Relaxed structures: Pm-3m YPt3(100) on P212121 BeO2H2(001)

5 cells of YPt3(100) on 4 of BeO2H2(001), with [02-1] along [100]; the film is strained by −0.1% and −3.0% in the plane and +1.7% along its normal. The learned potential PET-MAD placed the film on the substrate, for up to three pairs of terminations. DFT then relaxed up to 6 Å on each side of the interface, with the rest of the substrate held and the rest of the film rigid, and the same atoms of each slab alone.

The interface (40 Be, 80 H, 80 O, 45 Pt and 15 Y atoms), relaxed in r2SCAN+rVV10:
260
Lattice="8.8638 0 0 0 9.1287 0 0 0 43.2" pbc="T T F"
H 3.654 2.675 6.782
H 8.085 2.675 6.782
H 3.654 7.24 6.782
H 8.085 7.24 6.782
O 3.87 1.785 7.069
O 8.302 1.785 7.069
O 3.87 6.35 7.069
O 8.302 6.35 7.069
Be 2.769 1.133 7.868
Be 7.201 1.133 7.868
H 0.731 1.938 7.906
H 5.163 1.938 7.906
Be 2.769 5.698 7.868
Be 7.201 5.698 7.868
H 0.731 6.503 7.906
H 5.163 6.503 7.906
O 2.971 4.243 8.34
O 7.403 4.243 8.34
O 2.971 8.808 8.34
O 7.403 8.808 8.34
O 1.567 1.91 8.476
O 5.999 1.91 8.476
H 3.905 4.068 8.549
H 8.337 4.068 8.549
O 1.567 6.474 8.476
O 5.999 6.474 8.476
H 3.905 8.632 8.549
H 8.337 8.632 8.549
Be 2.069 3.239 9.254
Be 6.501 3.239 9.254
Be 2.069 7.803 9.254
Be 6.501 7.803 9.254
H 0.985 0.481 9.644
H 5.417 0.481 9.644
H 0.985 5.046 9.644
H 5.417 5.046 9.644
O 0.824 4.101 9.808
O 5.256 4.101 9.808
O 0.824 8.665 9.808
O 5.256 8.665 9.808
O 3.033 2.744 10.479
O 7.465 2.744 10.479
O 3.033 7.308 10.479
O 7.465 7.308 10.479
H 3.232 1.801 10.627
H 7.664 1.801 10.627
H 3.232 6.365 10.627
H 7.664 6.365 10.627
Be 4.272 3.645 11.026
Be 8.704 3.645 11.026
Be 4.272 8.21 11.026
Be 8.704 8.21 11.026
H 1.632 2.614 11.633
H 6.064 2.614 11.633
H 1.632 7.178 11.633
H 6.064 7.178 11.633
O 3.692 0.413 11.74
O 8.124 0.413 11.74
O 3.692 4.977 11.74
O 8.124 4.977 11.74
O 0.74 2.695 12.031
O 5.171 2.695 12.031
O 0.74 7.259 12.031
O 5.171 7.259 12.031
H 2.8 0.332 12.139
H 7.232 0.332 12.139
H 2.8 4.896 12.139
H 7.232 4.896 12.139
Be 0.158 1.366 12.744
Be 4.59 1.366 12.744
Be 0.158 5.93 12.744
Be 4.59 5.93 12.744
H 1.192 4.073 13.136
H 5.624 4.073 13.136
H 1.192 8.637 13.136
H 5.624 8.637 13.136
O 1.395 0.455 13.287
O 5.827 0.455 13.287
O 1.395 5.019 13.287
O 5.827 5.019 13.287
O 3.611 1.827 13.963
O 8.043 1.827 13.963
O 3.611 6.392 13.963
O 8.043 6.392 13.963
H 3.408 2.773 14.114
H 7.84 2.773 14.114
H 3.408 7.338 14.114
H 7.84 7.338 14.114
Be 2.374 0.917 14.507
Be 6.806 0.917 14.507
Be 2.374 5.481 14.507
Be 6.806 5.481 14.507
H 0.584 1.95 15.112
H 5.016 1.95 15.112
H 0.584 6.515 15.112
H 5.016 6.515 15.112
O 2.955 4.152 15.219
O 7.387 4.152 15.219
O 2.955 8.716 15.219
O 7.387 8.716 15.219
O 1.476 1.87 15.51
O 5.908 1.87 15.51
O 1.476 6.434 15.51
O 5.908 6.434 15.51
H 3.848 4.232 15.617
H 8.28 4.232 15.617
H 3.848 8.797 15.617
H 8.28 8.797 15.617
Be 2.058 3.199 16.223
Be 6.489 3.199 16.223
Be 2.058 7.763 16.223
Be 6.489 7.763 16.223
H 1.024 0.491 16.615
H 5.456 0.491 16.615
H 1.024 5.056 16.615
H 5.456 5.056 16.615
O 0.821 4.11 16.766
O 5.253 4.11 16.766
O 0.821 8.674 16.766
O 5.253 8.674 16.766
O 3.037 2.737 17.442
O 7.468 2.737 17.442
O 3.037 7.301 17.442
O 7.468 7.301 17.442
H 3.24 1.791 17.593
H 7.672 1.791 17.593
H 3.24 6.355 17.593
H 7.672 6.355 17.593
Be 4.274 3.648 17.985
Be 8.706 3.648 17.985
Be 4.274 8.212 17.985
Be 8.706 8.212 17.985
H 1.632 2.614 18.59
H 6.064 2.614 18.59
H 1.632 7.178 18.59
H 6.064 7.178 18.59
O 3.692 0.413 18.698
O 8.124 0.413 18.698
O 3.692 4.977 18.698
O 8.124 4.977 18.698
O 0.74 2.695 18.989
O 5.171 2.695 18.989
O 0.74 7.259 18.989
O 5.171 7.259 18.989
H 2.8 0.332 19.096
H 7.232 0.332 19.096
H 2.8 4.896 19.096
H 7.232 4.896 19.096
Be 0.174 1.352 19.717
Be 4.553 1.383 19.724
Be 4.583 5.936 19.681
Be 0.152 5.951 19.708
H 5.602 4.063 19.99
H 5.593 8.645 20.024
O 5.782 0.458 20.199
O 5.805 5.004 20.181
H 1.23 4.16 20.305
H 1.202 8.676 20.325
O 1.413 0.492 20.377
O 1.396 5.114 20.389
O 3.572 1.836 20.944
O 8.011 1.766 20.903
O 7.997 6.43 20.861
O 3.615 6.5 20.898
H 7.835 2.718 21.008
H 7.751 7.361 21.021
H 3.525 7.456 20.961
H 3.602 2.769 21.197
Be 6.741 0.892 21.412
Be 6.821 5.465 21.354
Be 2.293 1.109 21.646
Be 2.364 5.743 21.57
O 7.461 4.119 22.014
H 0.615 6.888 22.027
H 0.465 2.133 22.084
H 4.963 6.196 22.098
O 7.149 8.648 22.146
O 5.896 6.321 22.348
O 5.961 1.932 22.377
O 1.387 2.303 22.359
O 2.963 4.433 22.41
O 1.47 6.815 22.491
H 5.06 1.671 22.6
H 8.216 4.343 22.635
H 7.978 8.809 22.737
O 2.655 0.051 22.825
Be 6.37 3.334 22.789
Be 6.093 7.76 22.851
Be 1.712 3.66 23.015
H 3.57 8.9 23.034
H 3.656 4.55 23.081
H 0.877 5.521 23.272
O 0.63 4.61 23.585
Be 1.631 8.144 23.624
H 0.388 0.787 23.701
O 0.186 8.966 23.652
O 4.968 8.222 23.759
O 5.645 4.018 23.915
H 5.96 4.938 24.035
H 5.177 9.013 24.371
Y 0.854 5.093 25.849
Y 4.502 7.034 25.819
Y 8.148 8.737 25.848
Y 2.714 1.372 25.989
Y 6.211 3.317 26.021
Pt 1.881 7.765 26.042
Pt 0.036 2.35 26.294
Pt 3.494 4.2 26.263
Pt 7.112 6.08 26.268
Pt 5.434 0.603 26.366
Pt 0.96 0.496 28.143
Pt 7.187 1.468 28.246
Pt 4.46 2.392 28.203
Pt 1.802 3.275 28.202
Pt 8.028 4.234 28.181
Pt 5.336 5.132 28.169
Pt 2.704 6.042 28.151
Pt 0.083 6.952 28.159
Pt 6.27 7.851 28.188
Pt 3.592 8.726 28.157
Pt 1.838 7.846 30.248
Pt 5.386 0.548 30.256
Y 2.714 1.447 30.258
Pt 0.064 2.382 30.271
Y 6.26 3.301 30.259
Pt 3.593 4.194 30.263
Y 0.944 5.123 30.255
Pt 7.145 6.034 30.253
Y 4.486 6.935 30.258
Y 8.049 8.758 30.264
Pt 0.946 0.548 32.325
Pt 7.15 1.463 32.326
Pt 4.491 2.374 32.325
Pt 1.832 3.288 32.326
Pt 8.037 4.2 32.325
Pt 5.378 5.114 32.326
Pt 2.718 6.026 32.325
Pt 0.059 6.94 32.326
Pt 6.264 7.851 32.325
Pt 3.605 8.766 32.326
Pt 5.377 0.551 34.386
Y 2.719 1.464 34.41
Pt 0.059 2.377 34.386
Y 6.264 3.289 34.41
Pt 3.604 4.202 34.386
Y 0.946 5.115 34.41
Pt 7.15 6.028 34.386
Y 4.491 6.941 34.41
Pt 1.832 7.854 34.386
Y 8.037 8.767 34.41
Pt 0.947 0.548 36.406
Pt 7.152 1.463 36.4
Pt 4.493 2.374 36.406
Pt 1.834 3.289 36.4
Pt 8.038 4.2 36.406
Pt 5.38 5.115 36.4
Pt 2.72 6.026 36.406
Pt 0.061 6.941 36.4
Pt 6.266 7.851 36.406
Pt 3.607 8.766 36.4

The strained slab of Pm-3m YPt3(100) alone (45 Pt and 15 Y atoms), relaxed in r2SCAN+rVV10:
60
Lattice="8.8638 0 0 0 9.1287 0 0 0 24" pbc="T T F"
Y 2.745 1.495 6.8
Y 6.291 3.321 6.8
Y 0.973 5.147 6.8
Y 4.518 6.973 6.8
Y 8.064 8.798 6.8
Pt 5.405 0.583 7.091
Pt 0.086 2.408 7.091
Pt 3.632 4.234 7.091
Pt 7.178 6.06 7.091
Pt 1.859 7.886 7.091
Pt 0.973 0.582 9.017
Pt 7.178 1.495 9.033
Pt 4.518 2.408 9.017
Pt 1.859 3.321 9.033
Pt 8.064 4.234 9.017
Pt 5.405 5.147 9.033
Pt 2.746 6.06 9.017
Pt 0.086 6.972 9.033
Pt 6.291 7.885 9.017
Pt 3.632 8.798 9.033
Pt 5.405 0.582 11.103
Y 2.746 1.495 11.106
Pt 0.087 2.408 11.103
Y 6.291 3.321 11.106
Pt 3.632 4.233 11.103
Y 0.973 5.146 11.106
Pt 7.178 6.059 11.103
Y 4.518 6.972 11.106
Pt 1.859 7.885 11.103
Y 8.064 8.798 11.106
Pt 0.973 0.581 13.171
Pt 7.178 1.496 13.173
Pt 4.519 2.407 13.171
Pt 1.859 3.321 13.173
Pt 8.064 4.233 13.171
Pt 5.405 5.147 13.173
Pt 2.746 6.058 13.171
Pt 0.087 6.973 13.173
Pt 6.291 7.884 13.171
Pt 3.632 8.798 13.173
Pt 5.405 0.583 15.233
Pt 0.086 2.409 15.233
Pt 3.632 4.235 15.233
Pt 7.177 6.061 15.233
Pt 1.859 7.886 15.233
Y 2.746 1.496 15.257
Y 6.292 3.322 15.257
Y 0.973 5.148 15.257
Y 4.519 6.973 15.257
Y 8.064 8.799 15.257
Pt 7.18 1.496 17.247
Pt 1.862 3.322 17.247
Pt 5.407 5.148 17.247
Pt 0.089 6.973 17.247
Pt 3.634 8.799 17.247
Pt 0.975 0.581 17.253
Pt 4.52 2.407 17.253
Pt 8.066 4.232 17.253
Pt 2.748 6.058 17.253
Pt 6.293 7.884 17.253

The interface (40 Be, 80 H, 80 O, 45 Pt and 15 Y atoms), relaxed in r2SCAN+rVV10:
260
Lattice="8.8638 0 0 0 9.1287 0 0 0 43.2" pbc="T T F"
H 0.676 1.941 6.59
H 5.108 1.941 6.59
H 0.676 6.505 6.59
H 5.108 6.505 6.59
O 1.456 1.761 7.116
O 5.888 1.761 7.116
O 1.456 6.325 7.116
O 5.888 6.325 7.116
H 1.105 0.419 7.904
H 5.537 0.419 7.904
H 1.105 4.983 7.904
H 5.537 4.983 7.904
Be 1.891 2.905 7.993
Be 6.323 2.905 7.993
Be 1.891 7.47 7.993
Be 6.323 7.47 7.993
O 0.988 4.099 8.352
O 5.42 4.099 8.352
O 0.988 8.663 8.352
O 5.42 8.663 8.352
O 3.141 2.715 8.902
O 7.573 2.715 8.902
O 3.141 7.279 8.902
O 7.573 7.279 8.902
H 3.413 1.787 9.027
H 7.845 1.787 9.027
H 3.413 6.351 9.027
H 7.845 6.351 9.027
Be 4.344 3.678 9.463
Be 8.776 3.678 9.463
Be 4.344 8.243 9.463
Be 8.776 8.243 9.463
O 3.733 0.407 10.201
O 8.165 0.407 10.201
H 1.667 2.579 10.239
H 6.099 2.579 10.239
O 3.733 4.972 10.201
O 8.165 4.972 10.201
H 1.667 7.143 10.239
H 6.099 7.143 10.239
H 2.821 0.318 10.53
H 7.253 0.318 10.53
O 0.749 2.691 10.528
O 5.181 2.691 10.528
H 2.821 4.883 10.53
H 7.253 4.883 10.53
O 0.749 7.255 10.528
O 5.181 7.255 10.528
Be 0.156 1.354 11.232
Be 4.588 1.354 11.232
Be 0.156 5.918 11.232
Be 4.588 5.918 11.232
H 1.192 4.073 11.624
H 5.624 4.073 11.624
H 1.192 8.637 11.624
H 5.624 8.637 11.624
O 1.395 0.455 11.775
O 5.827 0.455 11.775
O 1.395 5.019 11.775
O 5.827 5.019 11.775
O 3.611 1.827 12.451
O 8.043 1.827 12.451
O 3.611 6.392 12.451
O 8.043 6.392 12.451
H 3.408 2.773 12.602
H 7.84 2.773 12.602
H 3.408 7.338 12.602
H 7.84 7.338 12.602
Be 2.374 0.917 12.994
Be 6.806 0.917 12.994
Be 2.374 5.481 12.994
Be 6.806 5.481 12.994
H 0.584 1.95 13.599
H 5.016 1.95 13.599
H 0.584 6.515 13.599
H 5.016 6.515 13.599
O 2.955 4.152 13.707
O 7.387 4.152 13.707
O 2.955 8.716 13.707
O 7.387 8.716 13.707
O 1.476 1.87 13.998
O 5.908 1.87 13.998
O 1.476 6.434 13.998
O 5.908 6.434 13.998
H 3.848 4.232 14.105
H 8.28 4.232 14.105
H 3.848 8.797 14.105
H 8.28 8.797 14.105
Be 2.058 3.199 14.71
Be 6.489 3.199 14.71
Be 2.058 7.763 14.71
Be 6.489 7.763 14.71
H 1.024 0.491 15.103
H 5.456 0.491 15.103
H 1.024 5.056 15.103
H 5.456 5.056 15.103
O 0.821 4.11 15.254
O 5.253 4.11 15.254
O 0.821 8.674 15.254
O 5.253 8.674 15.254
O 3.037 2.737 15.929
O 7.468 2.737 15.929
O 3.037 7.301 15.929
O 7.468 7.301 15.929
H 3.24 1.791 16.081
H 7.672 1.791 16.081
H 3.24 6.355 16.081
H 7.672 6.355 16.081
Be 4.274 3.648 16.473
Be 8.706 3.648 16.473
Be 4.274 8.212 16.473
Be 8.706 8.212 16.473
H 1.632 2.614 17.078
H 6.064 2.614 17.078
H 1.632 7.178 17.078
H 6.064 7.178 17.078
O 3.692 0.413 17.185
O 8.124 0.413 17.185
O 3.692 4.977 17.185
O 8.124 4.977 17.185
O 0.74 2.695 17.477
O 5.171 2.695 17.477
O 0.74 7.259 17.477
O 5.171 7.259 17.477
H 2.8 0.332 17.584
H 7.232 0.332 17.584
H 2.8 4.896 17.584
H 7.232 4.896 17.584
Be 0.158 1.366 18.189
Be 4.59 1.366 18.189
Be 0.158 5.93 18.189
Be 4.59 5.93 18.189
H 1.192 4.073 18.581
H 5.624 4.073 18.581
H 1.192 8.637 18.581
H 5.624 8.637 18.581
O 1.395 0.455 18.733
O 5.827 0.455 18.733
O 1.395 5.019 18.733
O 5.827 5.019 18.733
O 3.611 1.827 19.408
O 8.043 1.827 19.408
O 3.611 6.392 19.408
O 8.043 6.392 19.408
H 3.42 2.775 19.526
H 7.814 2.768 19.516
H 3.429 7.332 19.579
H 7.874 7.335 19.585
Be 2.382 5.495 19.917
Be 2.363 0.905 19.957
Be 6.804 0.918 20
Be 6.801 5.524 19.951
H 0.552 1.932 20.532
O 3.006 4.14 20.53
O 7.441 4.187 20.575
H 0.571 6.479 20.588
O 2.893 8.704 20.743
H 5.076 1.982 20.775
H 3.93 4.259 20.803
H 8.367 4.277 20.839
H 5.084 6.58 20.789
O 7.377 8.733 20.812
O 1.436 1.815 20.931
O 6.011 1.907 21.03
O 1.473 6.42 20.955
O 6.01 6.487 21.071
H 3.788 8.845 21.093
H 8.244 8.887 21.215
Be 2.193 3.077 21.534
Be 6.615 3.277 21.667
Be 2.056 7.67 21.769
Be 6.531 7.809 21.917
H 1.375 5.013 21.991
O 5.328 4.172 22.116
H 5.567 5.12 22.125
H 0.985 0.377 22.187
O 1.115 4.084 22.165
H 5.457 0.51 22.333
O 3.396 2.469 22.424
O 5.237 8.695 22.422
O 0.876 8.604 22.551
O 3.236 7.073 22.744
O 7.656 3.076 22.862
H 3.202 1.708 23.027
Be 4.18 3.651 22.983
Be 8.803 4.049 23.142
H 7.734 2.114 23.164
H 3.152 6.298 23.32
O 7.394 7.485 23.294
Be 4.024 8.295 23.345
H 7.832 6.606 23.361
H 2.177 0.01 23.616
O 3.086 0.303 23.846
Be 8.572 8.559 23.843
O 7.787 0.853 23.862
O 8.714 5.292 24.017
H 6.854 0.749 24.163
O 3.643 4.429 24.161
H 2.825 3.964 24.529
H 7.94 5.131 24.685
Y 8.196 1.917 26
Y 1.065 5.732 26.015
Y 6.49 7.528 26.015
Y 2.871 0.312 26.101
Y 4.632 3.929 26.188
Pt 0.264 8.387 26.249
Pt 5.538 1.15 26.437
Pt 1.908 3.007 26.447
Pt 3.786 6.734 26.415
Pt 7.27 4.769 26.591
Pt 7.335 0.199 28.313
Pt 1.081 1.122 28.332
Pt 2.857 4.851 28.319
Pt 8.213 6.659 28.324
Pt 3.733 2.085 28.369
Pt 6.428 2.907 28.383
Pt 0.22 3.876 28.393
Pt 5.514 5.761 28.388
Pt 1.984 7.556 28.355
Pt 4.665 8.47 28.36
Y 2.869 0.24 30.428
Pt 5.525 1.147 30.431
Y 8.194 2.041 30.437
Pt 1.98 2.981 30.438
Y 4.639 3.893 30.424
Pt 7.304 4.791 30.428
Y 1.101 5.719 30.431
Pt 3.765 6.634 30.442
Y 6.428 7.545 30.438
Pt 0.217 8.444 30.426
Pt 7.304 0.235 32.499
Pt 1.099 1.149 32.497
Pt 3.759 2.06 32.499
Pt 6.418 2.975 32.497
Pt 0.213 3.886 32.499
Pt 2.872 4.801 32.497
Pt 5.532 5.712 32.499
Pt 8.191 6.626 32.497
Pt 1.986 7.538 32.499
Pt 4.645 8.452 32.497
Y 2.873 0.234 34.583
Pt 5.531 1.147 34.559
Y 8.191 2.06 34.583
Pt 1.986 2.972 34.559
Y 4.645 3.885 34.583
Pt 7.304 4.798 34.559
Y 1.1 5.711 34.583
Pt 3.758 6.624 34.559
Y 6.418 7.537 34.583
Pt 0.213 8.45 34.559
Pt 7.306 0.234 36.573
Pt 1.101 1.149 36.579
Pt 3.761 2.06 36.573
Pt 6.42 2.975 36.579
Pt 0.215 3.885 36.573
Pt 2.874 4.801 36.579
Pt 5.534 5.711 36.573
Pt 8.192 6.626 36.579
Pt 1.988 7.537 36.573
Pt 4.647 8.452 36.579

The interface (40 Be, 80 H, 80 O, 45 Pt and 15 Y atoms), relaxed in r2SCAN+rVV10:
260
Lattice="8.8638 0 0 0 9.1287 0 0 0 43.2" pbc="T T F"
H 3.654 2.675 6.897
H 8.085 2.675 6.897
H 3.654 7.24 6.897
H 8.085 7.24 6.897
O 3.87 1.785 7.184
O 8.302 1.785 7.184
O 3.87 6.35 7.184
O 8.302 6.35 7.184
Be 2.769 1.133 7.982
Be 7.201 1.133 7.982
H 0.731 1.938 8.021
H 5.163 1.938 8.021
Be 2.769 5.698 7.982
Be 7.201 5.698 7.982
H 0.731 6.503 8.021
H 5.163 6.503 8.021
O 2.971 4.243 8.454
O 7.403 4.243 8.454
O 2.971 8.808 8.454
O 7.403 8.808 8.454
O 1.567 1.91 8.591
O 5.999 1.91 8.591
O 1.567 6.474 8.591
O 5.999 6.474 8.591
H 3.905 4.068 8.664
H 8.337 4.068 8.664
H 3.905 8.632 8.664
H 8.337 8.632 8.664
Be 2.069 3.239 9.368
Be 6.501 3.239 9.368
Be 2.069 7.803 9.368
Be 6.501 7.803 9.368
H 0.985 0.481 9.759
H 5.417 0.481 9.759
H 0.985 5.046 9.759
H 5.417 5.046 9.759
O 0.824 4.101 9.923
O 5.256 4.101 9.923
O 0.824 8.665 9.923
O 5.256 8.665 9.923
O 3.033 2.744 10.594
O 7.465 2.744 10.594
O 3.033 7.308 10.594
O 7.465 7.308 10.594
H 3.232 1.801 10.742
H 7.664 1.801 10.742
H 3.232 6.365 10.742
H 7.664 6.365 10.742
Be 4.272 3.645 11.14
Be 8.704 3.645 11.14
Be 4.272 8.21 11.14
Be 8.704 8.21 11.14
H 1.632 2.614 11.747
H 6.064 2.614 11.747
H 1.632 7.178 11.747
H 6.064 7.178 11.747
O 3.692 0.413 11.855
O 8.124 0.413 11.855
O 3.692 4.977 11.855
O 8.124 4.977 11.855
O 0.74 2.695 12.146
O 5.171 2.695 12.146
O 0.74 7.259 12.146
O 5.171 7.259 12.146
H 2.8 0.332 12.253
H 7.232 0.332 12.253
H 2.8 4.896 12.253
H 7.232 4.896 12.253
Be 0.158 1.366 12.858
Be 4.59 1.366 12.858
Be 0.158 5.93 12.858
Be 4.59 5.93 12.858
H 1.192 4.073 13.251
H 5.624 4.073 13.251
H 1.192 8.637 13.251
H 5.624 8.637 13.251
O 1.395 0.455 13.402
O 5.827 0.455 13.402
O 1.395 5.019 13.402
O 5.827 5.019 13.402
O 3.611 1.827 14.077
O 8.043 1.827 14.077
O 3.611 6.392 14.077
O 8.043 6.392 14.077
H 3.408 2.773 14.229
H 7.84 2.773 14.229
H 3.408 7.338 14.229
H 7.84 7.338 14.229
Be 2.374 0.917 14.621
Be 6.806 0.917 14.621
Be 2.374 5.481 14.621
Be 6.806 5.481 14.621
H 0.584 1.95 15.226
H 5.016 1.95 15.226
H 0.584 6.515 15.226
H 5.016 6.515 15.226
O 2.955 4.152 15.334
O 7.387 4.152 15.334
O 2.955 8.716 15.334
O 7.387 8.716 15.334
O 1.476 1.87 15.625
O 5.908 1.87 15.625
O 1.476 6.434 15.625
O 5.908 6.434 15.625
H 3.848 4.232 15.732
H 8.28 4.232 15.732
H 3.848 8.797 15.732
H 8.28 8.797 15.732
Be 2.058 3.199 16.337
Be 6.489 3.199 16.337
Be 2.058 7.763 16.337
Be 6.489 7.763 16.337
H 1.024 0.491 16.729
H 5.456 0.491 16.729
H 1.024 5.056 16.729
H 5.456 5.056 16.729
O 0.821 4.11 16.881
O 5.253 4.11 16.881
O 0.821 8.674 16.881
O 5.253 8.674 16.881
O 3.037 2.737 17.556
O 7.468 2.737 17.556
O 3.037 7.301 17.556
O 7.468 7.301 17.556
H 3.24 1.791 17.707
H 7.672 1.791 17.707
H 3.24 6.355 17.707
H 7.672 6.355 17.707
Be 4.274 3.648 18.1
Be 8.706 3.648 18.1
Be 4.274 8.212 18.1
Be 8.706 8.212 18.1
H 1.632 2.614 18.705
H 6.064 2.614 18.705
H 1.632 7.178 18.705
H 6.064 7.178 18.705
O 3.692 0.413 18.812
O 8.124 0.413 18.812
O 3.692 4.977 18.812
O 8.124 4.977 18.812
O 0.74 2.695 19.103
O 5.171 2.695 19.103
O 0.74 7.259 19.103
O 5.171 7.259 19.103
H 2.8 0.332 19.211
H 7.232 0.332 19.211
H 2.8 4.896 19.211
H 7.232 4.896 19.211
Be 0.163 1.364 19.809
Be 4.59 1.365 19.82
Be 0.179 5.919 19.809
Be 4.588 5.923 19.816
H 1.191 4.056 20.224
H 5.651 4.085 20.17
H 5.628 8.644 20.201
H 1.21 8.666 20.224
O 5.844 5.031 20.322
O 1.403 0.483 20.358
O 5.838 0.457 20.352
O 1.408 4.994 20.386
O 8.065 1.811 21.035
O 8.07 6.404 21.025
O 3.61 1.822 21.062
O 3.624 6.316 21.083
H 7.882 2.761 21.175
H 3.42 7.261 21.235
H 7.89 7.351 21.18
H 3.429 2.76 21.254
Be 6.827 5.513 21.532
Be 2.354 0.942 21.606
Be 6.821 0.932 21.567
Be 2.364 5.437 21.642
H 0.527 6.428 22.148
H 0.543 1.903 22.234
H 4.974 1.854 22.182
O 7.377 4.15 22.201
H 4.988 6.378 22.209
O 2.866 8.693 22.274
O 7.343 8.729 22.34
O 5.91 1.956 22.461
O 2.852 4.147 22.516
O 1.436 6.462 22.524
O 5.923 6.487 22.488
O 1.453 1.923 22.6
H 8.21 4.22 22.789
H 3.746 8.76 22.791
Be 6.251 3.375 22.921
H 8.162 8.781 22.907
H 3.699 4.254 23.015
Be 1.778 7.883 23.025
Be 6.184 7.919 23.023
Be 1.759 3.296 23.354
O 5 8.74 23.515
H 5.277 0.532 23.649
H 0.914 0.49 23.738
O 0.495 4.193 23.713
O 5.235 4.171 23.732
H 0.812 5.115 23.657
O 0.664 8.674 23.718
H 5.527 5.095 23.831
Pt 2.916 2.638 25.72
Pt 5.506 3.294 25.752
Pt 8.212 4.5 25.792
Pt 2.197 5.397 25.836
Pt 7.409 7.218 25.812
Pt 1.353 8.074 25.817
Pt 6.622 0.763 25.893
Pt 0.342 1.74 25.876
Pt 4.79 6.371 25.889
Pt 3.949 9.081 25.851
Y 2.151 0.848 27.81
Y 7.459 2.656 27.828
Pt 1.252 3.582 27.816
Y 3.916 4.469 27.789
Pt 6.584 5.349 27.814
Y 0.35 6.287 27.788
Pt 4.825 1.753 27.874
Pt 2.975 7.254 27.856
Y 5.687 8.119 27.854
Pt 8.363 9.025 27.853
Pt 6.58 0.823 29.942
Pt 0.372 1.743 29.918
Pt 3.027 2.661 29.915
Pt 5.686 3.573 29.911
Pt 8.354 4.479 29.909
Pt 2.142 5.388 29.895
Pt 4.795 6.297 29.874
Pt 7.465 7.207 29.918
Pt 1.247 8.131 29.904
Pt 3.911 9.05 29.909
Y 2.144 0.828 31.989
Pt 4.803 1.739 31.963
Y 7.463 2.653 31.989
Pt 1.257 3.565 31.963
Y 3.917 4.479 31.989
Pt 6.576 5.391 31.963
Y 0.372 6.305 31.989
Pt 3.03 7.216 31.963
Y 5.69 8.13 31.989
Pt 8.348 9.042 31.963
Pt 6.577 0.826 34.075
Pt 0.371 1.738 34.086
Pt 3.032 2.652 34.075
Pt 5.689 3.564 34.086
Pt 8.35 4.477 34.075
Pt 2.144 5.39 34.086
Pt 4.805 6.303 34.075
Pt 7.462 7.216 34.086
Pt 1.259 8.129 34.075
Pt 3.917 9.041 34.086
Pt 4.802 1.738 36.009
Pt 1.256 3.564 36.009
Pt 6.574 5.389 36.009
Pt 3.029 7.215 36.009
Pt 8.347 9.041 36.009
Y 2.143 0.827 36.345
Y 7.461 2.653 36.345
Y 3.915 4.478 36.345
Y 0.37 6.304 36.345
Y 5.688 8.13 36.345

The strained slab of Pm-3m YPt3(100) alone (45 Pt and 15 Y atoms), relaxed in r2SCAN+rVV10:
60
Lattice="8.8638 0 0 0 9.1287 0 0 0 24" pbc="T T F"
Pt 6.624 0.819 6.772
Pt 0.42 1.732 6.757
Pt 3.079 2.645 6.772
Pt 5.738 3.558 6.756
Pt 8.397 4.471 6.772
Pt 2.192 5.383 6.757
Pt 4.851 6.296 6.773
Pt 7.511 7.209 6.757
Pt 1.306 8.122 6.772
Pt 3.965 9.034 6.756
Y 2.192 0.819 8.722
Y 7.51 2.645 8.722
Y 3.965 4.47 8.723
Y 0.419 6.296 8.723
Y 5.738 8.122 8.723
Pt 4.851 1.732 8.757
Pt 1.306 3.558 8.757
Pt 6.624 5.383 8.757
Pt 3.079 7.209 8.757
Pt 8.397 9.035 8.757
Pt 6.625 0.819 10.82
Pt 0.42 1.732 10.825
Pt 3.079 2.645 10.82
Pt 5.738 3.557 10.825
Pt 8.397 4.47 10.82
Pt 2.193 5.383 10.825
Pt 4.852 6.296 10.82
Pt 7.511 7.209 10.825
Pt 1.306 8.122 10.82
Pt 3.965 9.034 10.825
Y 2.194 0.819 12.899
Pt 4.852 1.73 12.874
Y 7.512 2.644 12.899
Pt 1.306 3.556 12.874
Y 3.966 4.47 12.899
Pt 6.625 5.382 12.874
Y 0.421 6.296 12.899
Pt 3.079 7.208 12.874
Y 5.739 8.122 12.899
Pt 8.398 9.033 12.874
Pt 6.627 0.817 14.985
Pt 0.42 1.73 14.997
Pt 3.081 2.643 14.985
Pt 5.739 3.556 14.997
Pt 8.399 4.469 14.985
Pt 2.193 5.381 14.997
Pt 4.854 6.294 14.985
Pt 7.511 7.207 14.997
Pt 1.308 8.12 14.985
Pt 3.966 9.033 14.997
Pt 4.851 1.729 16.919
Pt 1.305 3.555 16.919
Pt 6.624 5.381 16.919
Pt 3.078 7.206 16.919
Pt 8.396 9.032 16.919
Y 2.192 0.818 17.255
Y 7.51 2.644 17.255
Y 3.964 4.47 17.255
Y 0.419 6.295 17.255
Y 5.737 8.121 17.255
